Relaxed surfaces of Ca2SiO4 (I4/mmm)

Miller indices refer to the conventional cell with roughly a = 3.6 Å, c = 11.7 Å. A slab's termination, or an adsorbate's site, needn't be the most stable one. Unless it was free, the lattice is the bulk crystal's, which may come from another functional.

A (110) slab (10 Ca, 20 O and 5 Si atoms), relaxed in r2SCAN:
35
Lattice="5.044 0 0 -2.522 5.8187 0 0 0 27.63" pbc="T T F"
O 1.798 0 7.642
O -0.063 1.593 8.48
O 2.459 4.226 8.48
Si 0.472 0 8.592
Ca 2.718 1.727 8.701
Ca 0.196 4.092 8.701
O 3.587 0 10.023
O 1.105 0 10.125
Si 2.437 0 11.267
Ca -0.113 1.662 11.304
O 2.412 1.854 11.268
O -0.11 3.965 11.268
Ca 2.409 4.157 11.304
O 1.187 0 12.561
O 3.69 0 12.551
Si 4.959 0 13.815
Ca 2.425 1.704 13.815
O -0.095 1.799 13.815
O 2.427 4.019 13.815
Ca -0.097 4.114 13.815
O 1.187 0 15.069
O 3.69 0 15.079
Ca -0.113 1.662 16.326
Ca 2.409 4.157 16.326
Si 2.437 0 16.363
O 2.412 1.854 16.362
O -0.11 3.965 16.362
O 1.105 0 17.505
O 3.587 0 17.607
Ca 2.718 1.727 18.929
Ca 0.196 4.092 18.929
Si 0.472 0 19.038
O -0.063 1.593 19.151
O 2.459 4.226 19.151
O 1.798 0 19.988
